Relaxed structures from a DFT study of an O vacancy holding one H in amorphous In-Ga-Zn oxide (In:Ga:Zn = 3:2:1)

They can include metastable forms and reference structures, such as a clean host or a free molecule. Learned potentials proposed many of the starting structures, and made any amorphous part.

A periodic cell (Ga24HIn36O101Zn12, charge -1), relaxed in HSE06:
174
Lattice="13.0706 0 0 0 13.0706 0 0 0 13.0706" pbc="T T T"
Ga 10.892 2.048 0.136
O 12.086 9.232 0.219
O 6.981 12.244 0.164
O 10.352 12.115 0.325
Ga 5.439 11.213 0.353
O 8.761 9.253 0.686
In 12.235 11.344 0.681
Zn 8.122 2.516 0.753
O 3.196 1.238 0.852
O 0.736 3.056 0.921
O 10.224 3.635 0.897
O 6.219 1.738 0.957
O 4.557 4.009 1.041
Zn 0.614 8.261 1.048
O 3.839 11.669 1.141
Ga 7.791 5.767 1.153
Zn 4.549 5.939 1.176
In 10.478 8.06 1.226
O 5.871 9.697 1.329
Ga 0.078 5.229 1.509
O 6.423 6.88 1.498
O 0.898 12.187 1.546
O 11.437 1.182 1.646
O 9.605 6.059 1.672
Ga 7.104 0.103 1.834
In 2.693 3.34 1.796
O 7.6 4.073 1.758
O 12.344 7.033 2.047
O 1.819 5.309 2.121
In 3.813 9.516 2.133
Ga 4.063 0.387 2.285
O 8.491 1.262 2.313
O 1.711 9.262 2.279
In 7.735 9.746 2.429
O 8.221 11.698 2.448
In 10.031 12.78 2.416
O 4.034 7.378 2.535
In 5.904 3.238 2.619
Ga 10.221 4.454 2.614
In 12.821 2.27 2.702
O 11.455 11.192 2.679
O 12.124 4.323 2.807
O 5.673 12.801 2.95
O 4.171 2.189 3.084
O 9.861 8.65 3.229
Ga 1.191 12.374 3.349
Zn 2.471 6.603 3.436
O 1.549 2.909 3.648
O 5.013 4.954 3.562
In 5.902 6.917 3.679
O 2.88 13.018 3.655
Ga 12.142 6.998 3.922
O 7.233 8.528 3.916
Ga 11.065 9.914 3.906
O 13.062 0.599 3.953
Ga 1.128 9.429 4.033
O 4.383 10.161 4.014
O 9.816 3.554 4.145
O 7.78 5.965 4.116
Zn 8.789 1.902 4.194
O 12.471 8.785 4.242
O 9.833 0.182 4.549
Zn 2.82 1.682 4.508
Ga 8.952 7.352 4.453
Zn 0.879 4.418 4.648
O 0.581 6.316 4.628
O 10.6 6.294 4.583
O 0.921 11.106 4.616
O 6.931 2.777 4.678
In 5.497 11.734 4.822
O 2.252 8.258 4.891
Ga 4.317 4.518 5.173
O 2.747 5.425 5.292
In 11.83 12.779 5.323
O 10.821 10.822 5.435
O 7.396 10.962 5.376
Zn 7.485 4.658 5.521
Zn 3.926 8.974 5.634
O 5.371 7.55 5.701
O 3.946 2.732 5.778
O 12.59 3.865 5.899
In 10.674 4.564 5.905
Ga 5.741 2.162 5.968
O 5.893 0.325 6.057
Ga 1.798 6.876 6.132
O 8.705 8.123 6.086
In 6.818 9.058 6.071
In 9.1 11.717 6.144
H 2.08 0.135 6.208
O 5.677 4.82 6.351
O 11.535 1.45 6.517
O 4.996 10.376 6.571
O 8.878 4.687 6.841
Ga 13.039 2.46 7.026
O 12.549 11.996 7.099
O 3.217 7.679 7.292
O 9.014 0.293 7.427
In 1.578 11.964 7.375
In 2.503 3.022 7.457
In 4.744 6.265 7.526
O 0.791 6.789 7.628
O 11.254 8.247 7.682
In 11.969 10.142 7.729
O 6.171 2.364 7.769
In 7.021 0.461 7.909
O 9.745 10.588 7.947
In 9.234 8.498 8.043
Ga 10.653 1.14 8.107
O 3.397 4.753 8.212
O 11.274 4.949 8.198
O 7.168 8.993 8.196
O 1.114 9.971 8.196
Ga 4.861 10.988 8.282
Zn 12.091 6.681 8.361
O 3.455 12.107 8.451
O 12.549 1.993 8.813
In 9.23 4.933 8.916
In 1.908 7.987 8.907
O 6.263 11.969 8.938
O 9.85 2.51 9.088
O 3.106 2.29 9.266
O 1.067 12.655 9.348
O 5.533 6.744 9.366
Ga 6.347 3.009 9.499
O 4.642 9.559 9.499
O 9.035 7.056 9.565
Ga 6.143 8.465 9.582
O 10.811 0.032 9.694
O 7.372 4.496 9.65
Zn 9.885 11.256 9.75
In 11.796 3.583 9.859
O 11.967 10.346 9.926
In 2.998 0.392 10.038
O 7.166 1.397 10
In 3.125 4.241 10.229
O 12.691 7.382 10.215
In 0.968 10.757 10.302
O 2.505 6.358 10.473
In 12.718 0.461 10.572
In 9.179 1.172 10.57
O 0.646 4.069 10.684
O 10.287 4.58 10.749
O 2.216 9.035 10.684
O 5.224 3.716 10.851
O 8.479 12.197 10.889
In 6.276 5.658 11.048
O 9.51 9.584 11.03
In 6.369 12.65 10.954
In 11.525 8.789 11.209
Ga 3.843 10.087 11.157
O 4.671 0.729 11.339
Ga 8.728 7.802 11.252
O 6.895 8.144 11.291
O 2.769 11.596 11.306
In 0.562 6.03 11.435
O 1.492 1.107 11.584
O 5.486 10.87 11.641
O 12.056 2.146 11.77
Ga 3.087 7.438 11.936
O 0.113 11.876 11.974
Ga 1.012 2.822 12.134
O 2.777 3.519 12.159
O 4.723 6.478 12.33
O 10.272 7.357 12.264
O 7.999 5.831 12.355
O 9.232 1.716 12.494
In 4.602 2.396 12.602
In 10.251 5.258 12.61
In 8.816 11.029 12.619
O 3.923 8.953 12.691
O 12.363 5.343 12.936
O 1.562 7.129 12.92
Zn 5.849 8.167 13.031
In 2.125 12.672 13.01

A periodic cell (Ga24HIn36O101Zn12, charge +1), relaxed in r2SCAN:
174
Lattice="13.0706 0 0 0 13.0706 0 0 0 13.0706" pbc="T T T"
Ga 10.966 2.052 0.14
O 7.03 12.294 0.159
O 12.086 9.233 0.28
Ga 5.475 11.298 0.397
O 10.398 12.055 0.375
Zn 8.188 2.514 0.685
O 8.749 9.223 0.681
In 12.303 11.333 0.794
O 6.291 1.795 0.855
O 0.581 3.107 0.859
O 10.288 3.652 0.863
O 3.229 1.353 0.998
O 4.546 4.052 1.036
Ga 7.868 5.854 1.096
Zn 4.577 5.994 1.134
Zn 0.604 8.271 1.124
O 3.827 11.764 1.136
In 10.5 8.058 1.259
O 5.885 9.764 1.365
In 2.577 3.488 1.545
O 6.461 6.909 1.464
Ga 0.015 5.299 1.584
O 11.482 1.164 1.658
O 7.749 4.133 1.666
O 9.654 6.09 1.683
O 0.954 12.276 1.654
Ga 7.151 0.122 1.832
In 3.761 9.53 2.028
O 1.779 5.416 2.122
O 12.397 7.058 2.213
O 8.526 1.302 2.296
O 1.643 9.379 2.299
Ga 4.091 0.398 2.377
In 6.016 3.37 2.447
In 7.775 9.772 2.447
In 10.064 12.786 2.418
O 4.07 7.41 2.471
O 8.271 11.725 2.468
Ga 10.229 4.469 2.602
In 12.859 2.284 2.696
O 11.58 11.254 2.84
O 12.113 4.327 2.862
O 5.704 12.626 2.876
O 9.84 8.705 3.245
O 4.718 1.979 3.267
Zn 2.581 6.606 3.406
O 1.655 2.98 3.45
O 5.05 4.979 3.494
Ga 1.288 12.389 3.453
In 5.918 6.941 3.643
O 2.931 0.091 3.839
O 7.236 8.537 3.929
Ga 11.069 9.896 3.969
O 4.173 10.092 3.999
O 0.132 0.676 4.091
O 7.764 5.944 4.149
Ga 12.197 6.951 4.086
Ga 1.137 9.445 4.079
Zn 8.851 1.935 4.192
O 9.918 3.581 4.203
O 12.489 8.773 4.389
Ga 8.895 7.387 4.467
O 9.856 0.229 4.56
O 7.067 2.797 4.575
O 10.538 6.361 4.598
Zn 2.404 1.752 4.755
O 2.104 8.045 4.805
O 1.113 11.121 4.783
In 5.409 11.589 4.764
Ga 5.56 1.788 4.904
Zn 1.136 4.271 4.851
Ga 4.361 4.553 5.102
O 0.22 5.937 5.139
O 2.776 5.473 5.192
O 7.35 10.942 5.338
In 11.808 12.767 5.285
Zn 7.384 4.62 5.548
O 10.763 10.83 5.479
O 4.034 2.729 5.563
Zn 3.817 8.885 5.608
O 5.33 7.558 5.672
O 5.795 0.297 5.886
In 10.531 4.722 5.922
O 8.653 8.096 6.137
In 6.781 9.054 6.101
Ga 1.711 6.761 6.197
In 9.015 11.746 6.159
O 1.444 2.878 6.265
O 5.616 4.852 6.377
O 4.923 10.327 6.537
O 11.641 1.498 6.563
H 1.42 0.544 6.783
O 8.742 4.666 6.904
O 12.556 11.957 7.065
Ga 0.34 1.747 7.215
O 3.144 7.71 7.243
O 8.844 0.44 7.323
In 1.523 11.758 7.414
In 4.765 6.366 7.519
In 3.61 2.948 7.569
O 11.199 8.223 7.706
In 6.792 0.694 7.766
O 0.839 6.615 7.78
In 11.886 10.136 7.751
O 11.324 4.917 7.904
O 9.702 10.633 7.947
Ga 10.486 1.173 7.975
O 5.617 2.378 8.066
In 9.177 8.516 8.095
O 7.141 9.117 8.224
Ga 4.827 11.046 8.215
O 3.409 12.223 8.207
O 3.548 4.836 8.348
Zn 12.093 6.686 8.347
O 1.04 9.854 8.26
O 6.183 12.114 8.828
O 12.859 1.925 8.934
In 9.189 4.939 8.933
In 1.903 7.939 8.968
O 9.951 2.593 9.052
O 2.77 2.317 9.287
O 5.537 6.858 9.361
O 1.047 12.529 9.379
O 4.621 9.677 9.498
O 10.784 0.07 9.552
In 11.904 3.587 9.638
O 8.952 7.039 9.579
Ga 6.132 8.577 9.62
Ga 6.265 3.014 9.667
O 7.367 4.46 9.778
Zn 9.851 11.266 9.758
In 2.938 0.385 10.014
O 7.227 1.433 9.959
O 11.908 10.419 9.962
O 12.701 7.463 10.191
In 2.949 4.279 10.287
In 0.937 10.691 10.413
In 9.218 1.187 10.534
O 2.468 6.392 10.533
In 12.695 0.408 10.563
O 10.548 4.795 10.57
O 0.642 4.136 10.687
O 2.279 9.038 10.74
O 5.125 3.777 10.949
O 8.5 12.209 10.885
In 6.39 12.678 10.886
In 6.215 5.735 11.032
O 9.459 9.568 11.008
O 4.666 0.779 11.248
In 11.481 8.82 11.232
Ga 3.872 10.151 11.202
Ga 8.693 7.764 11.302
O 6.862 8.204 11.321
O 2.787 11.641 11.301
In 0.499 6.102 11.473
O 1.495 1.097 11.61
O 12.061 2.142 11.717
O 5.519 10.914 11.674
Ga 3.052 7.527 11.975
Ga 0.902 2.808 12.093
O 0.145 11.863 12.06
O 2.688 3.516 12.267
O 8.057 5.917 12.288
O 4.704 6.58 12.329
O 10.292 7.365 12.273
O 9.317 1.711 12.465
In 10.285 5.243 12.521
In 4.61 2.392 12.6
In 8.824 11.02 12.623
O 3.895 9.046 12.794
O 12.332 5.466 13.002
O 1.538 7.194 12.958
Zn 5.871 8.258 13.061
In 2.148 12.728 13.056

A periodic cell (Ga24HIn36O101Zn12, charge +1), relaxed in HSE06:
174
Lattice="13.0706 0 0 0 13.0706 0 0 0 13.0706" pbc="T T T"
Ga 10.955 2.068 0.14
O 7.039 12.27 0.201
O 12.073 9.234 0.276
Ga 5.469 11.299 0.398
O 10.377 12.064 0.385
Zn 8.152 2.485 0.678
O 8.758 9.246 0.693
O 0.591 3.086 0.846
O 10.283 3.675 0.849
In 12.28 11.34 0.769
O 6.26 1.793 0.851
O 3.23 1.35 0.99
O 4.511 4.052 1.042
Ga 7.867 5.841 1.077
Zn 4.588 5.996 1.133
Zn 0.6 8.277 1.106
O 3.835 11.768 1.144
In 10.487 8.06 1.26
O 5.88 9.763 1.36
In 2.558 3.49 1.538
O 6.467 6.898 1.462
O 7.713 4.124 1.636
Ga 0.006 5.32 1.586
O 0.943 12.259 1.622
O 11.455 1.191 1.664
O 9.64 6.09 1.688
Ga 7.151 0.092 1.868
In 3.783 9.525 2.048
O 1.771 5.423 2.107
O 12.381 7.064 2.208
O 8.51 1.29 2.294
O 1.679 9.34 2.289
Ga 4.086 0.412 2.383
In 5.992 3.37 2.429
In 7.766 9.775 2.436
In 10.061 12.789 2.429
O 4.09 7.41 2.486
O 8.271 11.718 2.531
Ga 10.236 4.473 2.59
In 12.858 2.284 2.678
O 12.113 4.321 2.843
O 11.564 11.248 2.798
O 5.694 12.647 2.909
O 9.852 8.699 3.24
O 4.715 1.993 3.274
O 1.641 2.986 3.429
Zn 2.583 6.611 3.4
Ga 1.272 12.4 3.421
O 5.075 4.978 3.507
In 5.935 6.942 3.647
O 2.898 0.121 3.812
O 7.241 8.55 3.92
Ga 11.073 9.907 3.946
O 4.209 10.103 4
O 0.099 0.667 4.058
Ga 12.19 6.973 4.083
Ga 1.145 9.446 4.056
Zn 8.856 1.952 4.183
O 9.914 3.614 4.203
O 7.764 5.962 4.181
O 12.494 8.789 4.36
Ga 8.896 7.405 4.465
O 9.873 0.251 4.554
O 7.063 2.791 4.593
O 10.543 6.385 4.622
O 1.117 11.122 4.723
Zn 2.37 1.764 4.762
Zn 1.117 4.278 4.844
O 2.117 8.066 4.811
In 5.425 11.591 4.782
Ga 5.554 1.791 4.902
Ga 4.345 4.549 5.092
O 0.24 5.97 5.109
O 2.771 5.477 5.181
In 11.813 12.766 5.288
O 10.749 10.858 5.435
O 7.341 10.953 5.394
O 4.023 2.728 5.58
Zn 7.359 4.618 5.561
Zn 3.835 8.886 5.602
O 5.351 7.563 5.679
O 5.781 0.306 5.895
In 10.483 4.757 5.927
O 8.658 8.125 6.127
In 6.784 9.056 6.108
O 1.377 2.868 6.218
Ga 1.715 6.774 6.183
In 9.029 11.733 6.159
O 5.58 4.848 6.384
O 4.92 10.332 6.547
O 11.642 1.437 6.601
H 1.423 0.543 6.803
O 8.721 4.692 6.927
O 12.583 11.889 7.024
Ga 0.333 1.754 7.226
O 3.157 7.693 7.249
O 8.842 0.409 7.328
In 4.768 6.366 7.527
In 1.521 11.771 7.457
In 3.723 2.957 7.595
O 11.205 8.225 7.701
In 6.804 0.678 7.757
O 0.84 6.654 7.764
In 11.915 10.116 7.791
O 11.307 4.914 7.897
O 9.732 10.624 7.945
Ga 10.475 1.143 7.994
O 5.695 2.386 8.076
In 9.19 8.518 8.076
O 7.158 9.109 8.222
Ga 4.823 11.045 8.221
O 3.401 12.212 8.238
Zn 12.097 6.683 8.347
O 1.06 9.859 8.285
O 3.569 4.829 8.367
O 6.173 12.125 8.825
O 12.866 1.936 8.948
In 9.185 4.958 8.944
In 1.918 7.942 8.958
O 9.954 2.561 9.065
O 2.805 2.307 9.256
O 5.567 6.854 9.353
O 1.04 12.529 9.4
O 4.644 9.682 9.51
O 10.785 0.052 9.574
In 11.887 3.579 9.634
O 8.975 7.055 9.57
Ga 6.147 8.576 9.616
Ga 6.307 3.002 9.699
O 7.382 4.462 9.797
Zn 9.842 11.247 9.764
In 2.932 0.39 10.024
O 7.242 1.417 9.981
O 11.932 10.381 9.975
O 12.669 7.429 10.213
In 2.937 4.264 10.277
In 0.943 10.69 10.428
In 9.223 1.165 10.549
O 2.465 6.385 10.525
In 12.694 0.408 10.575
O 10.532 4.77 10.571
O 0.63 4.131 10.686
O 2.285 9.036 10.725
O 8.485 12.199 10.896
In 6.381 12.678 10.874
O 5.143 3.764 10.954
In 6.207 5.724 11.028
O 9.476 9.57 11.027
O 4.665 0.783 11.237
In 11.48 8.801 11.242
Ga 3.875 10.154 11.203
Ga 8.693 7.764 11.293
O 6.875 8.226 11.315
O 2.777 11.636 11.316
In 0.51 6.093 11.471
O 1.498 1.087 11.611
O 12.063 2.127 11.727
O 5.508 10.945 11.677
Ga 3.054 7.526 11.961
O 0.121 11.864 12.045
Ga 0.9 2.799 12.083
O 2.691 3.501 12.238
O 8.049 5.925 12.275
O 4.707 6.574 12.319
O 10.277 7.364 12.284
O 9.316 1.734 12.456
In 10.297 5.252 12.511
In 4.598 2.386 12.598
In 8.825 11.023 12.625
O 3.908 9.038 12.774
O 1.537 7.202 12.935
O 12.34 5.466 12.997
Zn 5.871 8.251 13.052
In 2.155 12.729 13.061

A periodic cell (Ga24HIn36O101Zn12, charge +1), relaxed in r2SCAN:
174
Lattice="13.0706 0 0 0 13.0706 0 0 0 13.0706" pbc="T T T"
Ga 11.001 2.068 0.136
O 6.99 12.307 0.126
O 12.085 9.282 0.251
O 10.377 12.069 0.346
Ga 5.453 11.275 0.386
Zn 8.199 2.522 0.685
O 8.739 9.204 0.695
In 12.283 11.38 0.749
O 6.277 1.8 0.852
O 0.666 3.018 0.906
O 10.294 3.648 0.877
O 3.217 1.333 0.98
O 4.503 4.042 1.081
Ga 7.855 5.872 1.095
Zn 0.589 8.34 1.113
O 3.832 11.769 1.149
Zn 4.514 5.982 1.154
In 10.496 8.069 1.251
O 5.889 9.755 1.36
O 6.43 6.899 1.479
O 11.486 1.156 1.647
O 7.705 4.142 1.614
Ga 0.04 5.358 1.592
O 0.958 12.226 1.614
In 2.603 3.399 1.738
O 9.639 6.088 1.689
Ga 7.111 0.134 1.804
O 12.352 7.107 2.149
In 3.776 9.506 2.056
O 1.792 5.366 2.163
O 8.496 1.291 2.275
O 1.664 9.372 2.317
Ga 4.041 0.406 2.402
O 8.232 11.703 2.388
In 10.027 12.795 2.388
In 6.018 3.371 2.468
O 4.031 7.382 2.511
In 7.766 9.74 2.475
Ga 10.233 4.471 2.612
In 12.814 2.304 2.729
O 12.134 4.364 2.846
O 11.536 11.274 2.807
O 5.694 12.732 2.933
O 4.599 2.058 3.239
O 9.862 8.661 3.273
Ga 1.275 12.37 3.412
O 5.031 4.963 3.53
Zn 2.493 6.624 3.468
O 1.611 2.917 3.606
In 5.908 6.911 3.664
O 2.876 0.115 3.841
O 7.254 8.486 3.946
Ga 11.046 9.927 3.947
O 0.064 0.621 4.016
Ga 12.111 7.048 4.034
O 4.278 10.088 3.989
O 9.883 3.511 4.125
Ga 1.156 9.456 4.098
Zn 8.793 1.914 4.171
O 7.731 5.893 4.212
O 12.486 8.845 4.353
O 9.779 0.18 4.539
Ga 8.927 7.282 4.526
O 6.968 2.748 4.561
O 10.573 6.268 4.635
Zn 0.896 4.402 4.667
O 0.467 6.266 4.795
O 1.157 11.137 4.78
In 5.438 11.606 4.766
Ga 5.418 1.763 4.868
O 2.228 8.173 4.861
Zn 2.056 1.587 5.033
Ga 4.28 4.495 5.088
O 2.736 5.43 5.281
O 7.367 10.928 5.307
In 11.77 12.763 5.255
O 10.778 10.829 5.491
O 3.872 2.68 5.611
Zn 7.411 4.533 5.596
Zn 3.881 8.917 5.634
O 5.364 7.529 5.713
O 5.727 0.315 5.91
O 12.69 3.65 5.898
In 10.742 4.467 5.929
In 6.82 9.038 6.094
In 9.016 11.746 6.138
Ga 1.744 6.833 6.172
O 8.677 8.066 6.163
O 5.528 4.716 6.432
O 4.965 10.334 6.545
O 11.471 1.359 6.565
Ga 0.15 2.101 6.824
O 8.863 4.495 6.85
O 12.657 11.981 6.989
O 8.772 0.396 7.342
O 3.174 7.713 7.291
In 1.573 11.806 7.347
In 4.78 6.373 7.509
In 3.919 3.076 7.619
O 0.811 6.69 7.714
O 11.225 8.29 7.709
In 11.92 10.191 7.717
In 6.768 0.647 7.769
O 9.732 10.676 7.945
Ga 10.389 1.129 7.979
O 11.27 5.014 8.061
In 9.208 8.547 8.111
O 3.439 12.267 8.142
O 5.702 2.341 8.225
O 7.165 9.153 8.227
Ga 4.832 11.034 8.219
Zn 12.081 6.733 8.345
O 1.077 9.913 8.261
O 3.559 4.869 8.456
O 0.054 2.151 8.738
In 9.239 4.949 8.904
O 6.147 12.121 8.88
H 1.665 2.318 8.977
In 1.881 7.974 8.962
O 10.001 2.558 9.075
O 2.667 2.312 9.152
O 5.577 6.862 9.341
O 1.097 12.59 9.318
O 10.854 0.077 9.544
O 4.612 9.666 9.489
In 11.942 3.625 9.612
O 8.98 7.052 9.578
Ga 6.149 8.589 9.611
Ga 6.397 2.999 9.807
O 7.412 4.497 9.776
Zn 9.892 11.259 9.775
O 11.911 10.442 9.944
In 3 0.343 10.004
O 7.304 1.415 10.052
O 12.726 7.496 10.189
In 2.996 4.407 10.389
In 0.933 10.739 10.378
In 12.758 0.489 10.487
O 2.449 6.461 10.546
In 9.299 1.165 10.582
O 10.504 4.68 10.64
O 0.692 4.16 10.706
O 2.255 9.076 10.752
O 8.54 12.191 10.892
In 6.421 12.692 10.931
O 5.176 3.796 10.984
In 6.243 5.773 11.033
O 9.466 9.555 11.021
O 4.689 0.855 11.176
In 11.491 8.84 11.223
Ga 3.862 10.144 11.192
Ga 8.708 7.749 11.309
O 6.862 8.207 11.318
O 2.801 11.658 11.286
O 1.554 1.139 11.541
In 0.479 6.126 11.484
O 12.113 2.151 11.711
O 5.501 10.923 11.658
Ga 3.031 7.557 12.004
O 0.155 11.935 12.016
Ga 0.947 2.831 12.129
O 2.732 3.521 12.244
O 8.059 5.97 12.291
O 4.677 6.57 12.334
O 10.332 7.359 12.272
O 9.346 1.693 12.501
In 10.3 5.24 12.548
In 4.598 2.41 12.631
In 8.811 11.002 12.638
O 3.895 9.057 12.799
O 12.37 5.389 13.002
O 1.522 7.201 12.989
In 2.136 12.744 13.035
Zn 5.867 8.237 13.066

A periodic cell (Ga24HIn36O101Zn12, charge +1), relaxed in HSE06:
174
Lattice="13.0706 0 0 0 13.0706 0 0 0 13.0706" pbc="T T T"
Ga 10.982 2.077 0.131
O 12.074 9.274 0.248
O 6.997 12.284 0.157
Ga 5.444 11.277 0.386
O 10.36 12.074 0.354
Zn 8.163 2.495 0.675
O 8.755 9.233 0.708
In 12.259 11.372 0.733
O 6.25 1.791 0.854
O 0.679 3.008 0.896
O 10.287 3.667 0.852
O 3.214 1.334 0.983
O 4.47 4.036 1.093
Ga 7.851 5.858 1.074
Zn 0.588 8.335 1.1
Zn 4.529 5.981 1.159
O 3.834 11.773 1.153
In 10.485 8.065 1.253
O 5.88 9.752 1.351
O 6.438 6.892 1.477
O 7.668 4.132 1.58
Ga 0.033 5.367 1.592
O 0.94 12.206 1.588
O 11.456 1.182 1.65
In 2.587 3.4 1.744
O 9.626 6.084 1.681
Ga 7.109 0.108 1.831
O 1.785 5.369 2.148
O 12.342 7.106 2.146
In 3.796 9.495 2.078
O 8.486 1.277 2.268
O 1.696 9.328 2.309
Ga 4.042 0.415 2.406
O 8.228 11.7 2.45
In 10.023 12.791 2.396
In 5.999 3.371 2.46
O 4.05 7.379 2.531
In 7.752 9.744 2.456
Ga 10.235 4.466 2.587
In 12.813 2.301 2.708
O 12.128 4.353 2.824
O 11.513 11.257 2.77
O 5.685 12.736 2.952
O 4.604 2.059 3.25
O 9.875 8.648 3.273
Ga 1.258 12.378 3.382
O 5.06 4.968 3.544
Zn 2.496 6.617 3.469
O 1.59 2.926 3.596
In 5.93 6.918 3.67
O 2.847 0.135 3.813
O 7.247 8.515 3.939
Ga 11.052 9.928 3.934
O 0.036 0.616 3.983
Ga 12.121 7.056 4.032
O 4.303 10.102 3.99
O 9.867 3.547 4.116
Ga 1.163 9.453 4.079
Zn 8.804 1.929 4.154
O 7.747 5.926 4.222
O 12.492 8.849 4.329
O 9.8 0.196 4.536
Ga 8.948 7.302 4.525
O 6.972 2.754 4.562
Zn 0.876 4.399 4.681
O 10.594 6.293 4.667
O 1.144 11.137 4.718
O 0.49 6.276 4.77
In 5.455 11.609 4.779
Ga 5.427 1.776 4.872
O 2.233 8.19 4.878
Zn 2.056 1.592 5.018
Ga 4.294 4.51 5.098
O 2.742 5.432 5.28
In 11.787 12.758 5.255
O 7.359 10.948 5.371
O 10.772 10.852 5.458
O 3.891 2.699 5.624
Zn 7.422 4.547 5.592
Zn 3.899 8.919 5.628
O 5.383 7.54 5.721
O 5.722 0.325 5.911
O 12.651 3.65 5.899
In 10.731 4.494 5.927
O 8.684 8.097 6.149
In 6.826 9.046 6.096
In 9.034 11.752 6.131
Ga 1.76 6.841 6.165
O 5.54 4.743 6.433
O 11.488 1.307 6.595
O 4.956 10.348 6.553
Ga 0.137 2.111 6.831
O 8.875 4.517 6.857
O 12.684 11.922 6.958
O 3.193 7.689 7.303
O 8.771 0.38 7.35
In 1.565 11.817 7.412
In 4.794 6.367 7.52
In 3.924 3.047 7.63
O 0.815 6.732 7.702
O 11.229 8.296 7.713
In 6.769 0.642 7.757
In 11.937 10.179 7.755
O 9.754 10.672 7.94
Ga 10.389 1.108 7.994
O 11.269 5.018 8.077
In 9.217 8.549 8.09
O 5.719 2.338 8.219
O 7.177 9.138 8.222
Ga 4.828 11.043 8.224
O 3.423 12.262 8.181
O 1.09 9.917 8.293
Zn 12.09 6.738 8.354
O 3.592 4.838 8.467
O 0.053 2.17 8.737
In 9.242 4.961 8.908
O 6.137 12.139 8.875
H 1.661 2.302 8.964
In 1.901 7.981 8.953
O 2.659 2.286 9.138
O 10.005 2.534 9.081
O 5.59 6.863 9.345
O 1.076 12.59 9.353
O 4.632 9.678 9.497
O 10.847 0.067 9.57
In 11.934 3.621 9.609
O 8.998 7.066 9.566
Ga 6.158 8.591 9.606
Ga 6.408 3.002 9.8
O 7.413 4.503 9.76
Zn 9.877 11.248 9.775
In 2.982 0.342 10.035
O 11.926 10.412 9.957
O 7.3 1.416 10.065
O 12.702 7.473 10.217
In 2.994 4.406 10.38
In 0.932 10.729 10.399
In 12.74 0.468 10.527
O 2.452 6.456 10.536
In 9.287 1.159 10.581
O 10.488 4.652 10.642
O 0.681 4.158 10.716
O 2.263 9.072 10.739
O 8.519 12.19 10.897
In 6.41 12.699 10.921
O 5.197 3.789 10.99
In 6.24 5.759 11.025
O 9.477 9.562 11.035
O 4.678 0.851 11.18
In 11.484 8.826 11.232
Ga 3.863 10.148 11.192
Ga 8.704 7.751 11.294
O 6.874 8.234 11.311
O 2.783 11.649 11.305
In 0.492 6.12 11.485
O 1.545 1.119 11.562
O 12.115 2.135 11.722
O 5.484 10.958 11.659
Ga 3.04 7.553 11.991
O 0.128 11.921 12.011
Ga 0.951 2.822 12.122
O 2.742 3.497 12.204
O 8.043 5.976 12.273
O 4.683 6.561 12.328
O 10.309 7.36 12.28
O 9.339 1.711 12.483
In 10.313 5.25 12.533
In 4.59 2.406 12.632
In 8.811 11.008 12.634
O 3.911 9.049 12.776
O 12.373 5.406 12.999
O 1.529 7.205 12.968
Zn 5.865 8.227 13.054
In 2.141 12.739 13.051
